Relaxed structures: Fd-3m ZnGa2O4(110) on Pa-3 PtP2(110)

1 cell of ZnGa2O4(110) on 1 of PtP2(110), with [1-10] along [001]; the film is strained by −2.9% and −2.9% in the plane and +2.5% along its normal. The learned potential PET-MAD placed the film on the substrate, for up to three pairs of terminations. DFT then relaxed up to 6 Å on each side of the interface, with the rest of the substrate held and the rest of the film rigid, and the same atoms of each slab alone.

The interface (28 Ga, 56 O, 44 P, 22 Pt and 14 Zn atoms), relaxed in r2SCAN+rVV10:
164
Lattice="5.7128 0 0 0 8.0792 0 0 0 57.6" pbc="T T F"
P 3.558 0.915 6.758
P 2.208 4.768 7.47
Pt 5.606 0.213 7.725
P 3.589 3.023 7.7
Pt 0.047 3.969 7.757
P 2.197 0.078 8.361
P 5.08 6.109 8.534
Pt 2.874 6.041 9.488
P 0.661 2.872 9.639
P 5.058 1.165 9.709
Pt 2.842 2.008 9.735
P 0.617 6.07 10.378
P 3.48 4.07 10.726
Pt 5.711 4.056 11.601
P 3.477 7.157 11.586
Pt 5.712 8.055 11.627
P 2.217 0.841 11.661
P 2.228 4.04 12.504
P 5.085 2.02 12.747
Pt 2.856 2.02 13.635
P 5.085 5.171 13.635
Pt 2.856 6.059 13.635
P 0.628 6.947 13.635
P 0.628 2.02 14.523
P 3.484 0 14.767
Pt 0 0 15.655
P 3.484 3.152 15.655
Pt 0 4.04 15.655
P 2.228 4.928 15.655
P 2.228 0 16.543
P 5.085 6.059 16.787
P 5.085 1.132 17.675
Pt 2.856 2.02 17.675
P 0.628 2.908 17.675
Pt 2.856 6.059 17.675
P 0.628 6.059 18.563
P 3.484 4.04 18.807
Pt 0 0 19.695
P 2.228 0.888 19.695
Pt 0 4.04 19.695
P 3.484 7.191 19.695
P 2.228 4.04 20.583
P 5.085 2.02 20.826
Pt 2.856 2.02 21.714
P 5.085 5.171 21.714
Pt 2.856 6.059 21.714
P 0.628 6.947 21.714
P 0.628 2.02 22.602
P 3.484 0 22.846
P 3.493 3.176 23.706
Pt 0.002 4.062 23.733
Pt 0 8.061 23.742
P 2.234 4.958 23.768
P 2.223 8.055 24.622
P 5.088 6.058 24.958
P 5.089 1.149 25.715
Pt 2.862 2.015 25.658
P 0.64 2.898 25.673
Pt 2.827 6.082 25.847
P 0.625 6.021 26.811
P 3.468 3.948 26.936
Pt 5.693 0.214 27.676
P 2.164 1.093 27.729
Pt 0.008 3.748 27.67
P 3.564 7.355 27.85
P 2.152 3.238 28.604
O 4.899 4.139 29.615
Ga 4.763 6.08 29.749
O 0.176 7.61 29.706
Ga 3.32 3.702 30.889
Zn 4.9 0.777 31.009
O 3.329 1.823 31.034
O 0.65 1.972 30.999
O 3.34 5.803 30.964
Zn 1.737 6.95 30.958
Ga 0.384 3.768 31.183
O 0.33 5.663 31.22
O 1.947 3.75 32.288
Ga 1.957 1.76 32.394
O 4.626 3.886 32.382
Ga 4.66 5.804 32.59
O 4.714 7.747 32.649
O 1.862 7.919 32.628
O 0.588 1.729 33.973
O 3.148 1.715 34.005
Zn 4.718 2.811 34.031
Zn 1.844 4.742 33.988
O 0.29 5.886 34.037
O 3.383 5.905 34.029
Ga 0.43 7.863 33.996
Ga 3.282 7.864 34.009
O 4.706 7.773 35.357
O 1.851 7.931 35.356
Ga 1.851 1.793 35.505
Ga 4.707 5.832 35.503
O 1.85 3.734 35.652
O 4.707 3.89 35.653
Zn 4.707 0.728 37.013
O 0.555 1.861 37.012
O 3.147 1.863 37.012
Ga 0.421 3.812 37.013
Ga 3.279 3.813 37.013
O 0.29 5.762 37.013
O 3.41 5.763 37.013
Zn 1.85 6.896 37.011
O 1.85 3.733 38.373
O 4.707 3.892 38.373
Ga 1.851 1.792 38.52
Ga 4.707 5.832 38.522
O 4.707 7.774 38.669
O 1.85 7.929 38.669
O 0.554 1.723 40.029
O 3.146 1.722 40.029
Zn 4.706 2.856 40.028
Zn 1.851 4.767 40.03
O 0.29 5.902 40.029
O 3.411 5.901 40.029
Ga 0.422 7.853 40.03
Ga 3.278 7.852 40.03
O 4.706 7.773 41.39
O 1.851 7.931 41.389
Ga 1.851 1.793 41.539
Ga 4.707 5.832 41.536
O 1.85 3.734 41.686
O 4.707 3.89 41.686
Zn 4.707 0.728 43.047
O 0.555 1.861 43.046
O 3.147 1.863 43.046
Ga 0.421 3.812 43.046
Ga 3.279 3.813 43.047
O 0.29 5.762 43.046
O 3.41 5.763 43.046
Zn 1.85 6.896 43.045
O 1.85 3.733 44.407
O 4.707 3.892 44.406
Ga 1.851 1.792 44.553
Ga 4.707 5.832 44.555
O 4.707 7.774 44.702
O 1.85 7.929 44.703
Zn 4.706 2.786 46.007
O 0.313 5.902 46.04
O 3.388 5.902 46.041
O 0.579 1.728 46.068
O 3.122 1.727 46.067
Zn 1.85 4.722 46.074
Ga 0.406 7.88 46.057
Ga 3.294 7.879 46.057
O 4.707 7.746 47.443
O 1.851 7.932 47.389
Ga 4.706 5.833 47.487
O 4.706 3.917 47.602
Ga 1.851 1.751 47.696
O 1.851 3.748 47.807
Zn 1.851 6.736 48.79
O 0.493 1.869 49.033
O 3.209 1.869 49.035
Ga 0.312 3.683 48.987
Ga 3.389 3.683 48.99
O 0.35 5.664 49.024
O 3.353 5.665 49.028
Zn 4.708 0.697 49.401
O 4.707 4.004 50.417
Ga 4.711 5.882 50.386
O 4.71 7.555 50.856

The slab of Pa-3 PtP2(110) alone (44 P and 22 Pt atoms), relaxed in r2SCAN+rVV10:
66
Lattice="5.7128 0 0 0 8.0792 0 0 0 35.84" pbc="T T F"
P 3.558 0.915 7.002
P 2.208 4.768 7.714
P 3.589 3.023 7.944
Pt 5.606 0.213 7.969
Pt 0.047 3.969 8.001
P 2.197 0.078 8.605
P 5.08 6.109 8.778
Pt 2.874 6.041 9.732
P 0.661 2.872 9.883
P 5.058 1.165 9.953
Pt 2.842 2.008 9.98
P 0.617 6.07 10.623
P 3.48 4.07 10.97
Pt 5.711 4.056 11.845
P 3.477 7.157 11.83
P 2.217 0.841 11.905
Pt 5.712 8.055 11.871
P 2.228 4.04 12.748
P 5.085 2.02 12.991
Pt 2.856 2.02 13.879
P 5.085 5.171 13.879
Pt 2.856 6.059 13.879
P 0.628 6.947 13.879
P 0.628 2.02 14.768
P 3.484 0 15.011
Pt 0 0 15.899
P 3.484 3.152 15.899
Pt 0 4.04 15.899
P 2.228 4.928 15.899
P 2.228 0 16.787
P 5.085 6.059 17.031
P 5.085 1.132 17.919
Pt 2.856 2.02 17.919
P 0.628 2.908 17.919
Pt 2.856 6.059 17.919
P 0.628 6.059 18.807
P 3.484 4.04 19.051
Pt 0 0 19.939
P 2.228 0.888 19.939
Pt 0 4.04 19.939
P 3.484 7.191 19.939
P 2.228 4.04 20.827
P 5.085 2.02 21.071
Pt 2.856 2.02 21.959
P 5.085 5.171 21.959
Pt 2.856 6.059 21.959
P 0.628 6.947 21.959
P 0.628 2.02 22.847
P 3.484 0 23.09
P 3.485 3.187 23.94
Pt 5.707 4.062 23.979
P 2.232 4.965 24.018
Pt 0.004 8.056 23.992
P 2.23 8.048 24.871
P 5.095 6.055 25.221
Pt 2.854 2.025 25.889
P 0.636 2.859 25.891
P 5.042 1.153 25.967
Pt 2.842 6.087 26.104
P 0.658 6.025 27.066
P 3.51 3.964 27.219
Pt 5.703 0.085 27.833
P 2.175 1.037 27.934
Pt 0.115 3.823 27.853
P 3.557 7.348 28.154
P 2.217 3.171 28.886

The strained slab of Fd-3m ZnGa2O4(110) alone (28 Ga, 56 O and 14 Zn atoms), relaxed in r2SCAN+rVV10:
98
Lattice="5.7128 0 0 0 8.0792 0 0 0 35.84" pbc="T T F"
O 4.711 7.55 7.101
O 4.706 3.999 7.527
Ga 4.707 5.876 7.563
Zn 4.706 0.677 8.569
O 0.488 1.858 8.924
O 3.211 1.858 8.924
O 0.345 5.665 8.924
O 3.354 5.665 8.922
Ga 0.31 3.674 8.956
Ga 3.388 3.674 8.954
Zn 1.849 6.733 9.15
O 1.85 3.743 10.136
Ga 1.85 1.744 10.255
O 4.705 3.91 10.339
Ga 4.705 5.827 10.459
O 4.705 7.744 10.506
O 1.849 7.923 10.559
O 0.575 1.723 11.883
O 3.123 1.723 11.883
Zn 4.705 2.788 11.936
Zn 1.849 4.721 11.871
O 0.309 5.897 11.907
O 3.389 5.897 11.907
Ga 0.406 7.875 11.892
Ga 3.292 7.875 11.892
O 4.705 7.769 13.246
O 1.849 7.928 13.245
Ga 1.849 1.79 13.394
Ga 4.705 5.828 13.392
O 1.849 3.731 13.541
O 4.705 3.887 13.542
Zn 4.705 0.725 14.902
O 0.553 1.858 14.901
O 3.145 1.859 14.901
Ga 0.42 3.809 14.902
Ga 3.277 3.81 14.902
O 0.288 5.759 14.902
O 3.409 5.76 14.902
Zn 1.848 6.893 14.901
O 1.848 3.73 16.263
O 4.705 3.888 16.262
Ga 1.849 1.789 16.409
Ga 4.705 5.829 16.411
O 4.705 7.771 16.558
O 1.848 7.926 16.558
O 0.552 1.72 17.919
O 3.144 1.719 17.919
Zn 4.704 2.853 17.917
Zn 1.849 4.764 17.919
O 0.289 5.899 17.918
O 3.409 5.898 17.918
Ga 0.421 7.849 17.919
Ga 3.276 7.848 17.919
O 4.705 7.769 19.279
O 1.849 7.928 19.278
Ga 1.849 1.79 19.428
Ga 4.705 5.828 19.426
O 1.849 3.731 19.575
O 4.705 3.887 19.575
Zn 4.705 0.725 20.936
O 0.553 1.858 20.935
O 3.145 1.859 20.935
Ga 0.42 3.809 20.935
Ga 3.277 3.81 20.936
O 0.288 5.759 20.935
O 3.409 5.76 20.935
Zn 1.848 6.893 20.934
O 1.848 3.73 22.296
O 4.705 3.888 22.295
Ga 1.849 1.789 22.442
Ga 4.705 5.829 22.444
O 4.705 7.771 22.591
O 1.848 7.926 22.592
Zn 4.704 2.783 23.896
O 0.311 5.899 23.929
O 3.386 5.899 23.93
Ga 0.405 7.877 23.947
Ga 3.292 7.876 23.946
O 0.577 1.724 23.957
O 3.12 1.724 23.956
Zn 1.848 4.718 23.963
O 4.705 7.743 25.332
O 1.849 7.929 25.278
Ga 4.705 5.83 25.376
O 4.704 3.914 25.491
Ga 1.849 1.748 25.585
O 1.849 3.744 25.696
Zn 1.849 6.733 26.679
O 0.491 1.866 26.922
O 3.207 1.866 26.924
Ga 0.31 3.68 26.876
Ga 3.387 3.68 26.879
O 0.348 5.661 26.913
O 3.351 5.662 26.917
Zn 4.706 0.694 27.29
O 4.705 4.001 28.306
Ga 4.709 5.879 28.275
O 4.708 7.551 28.745
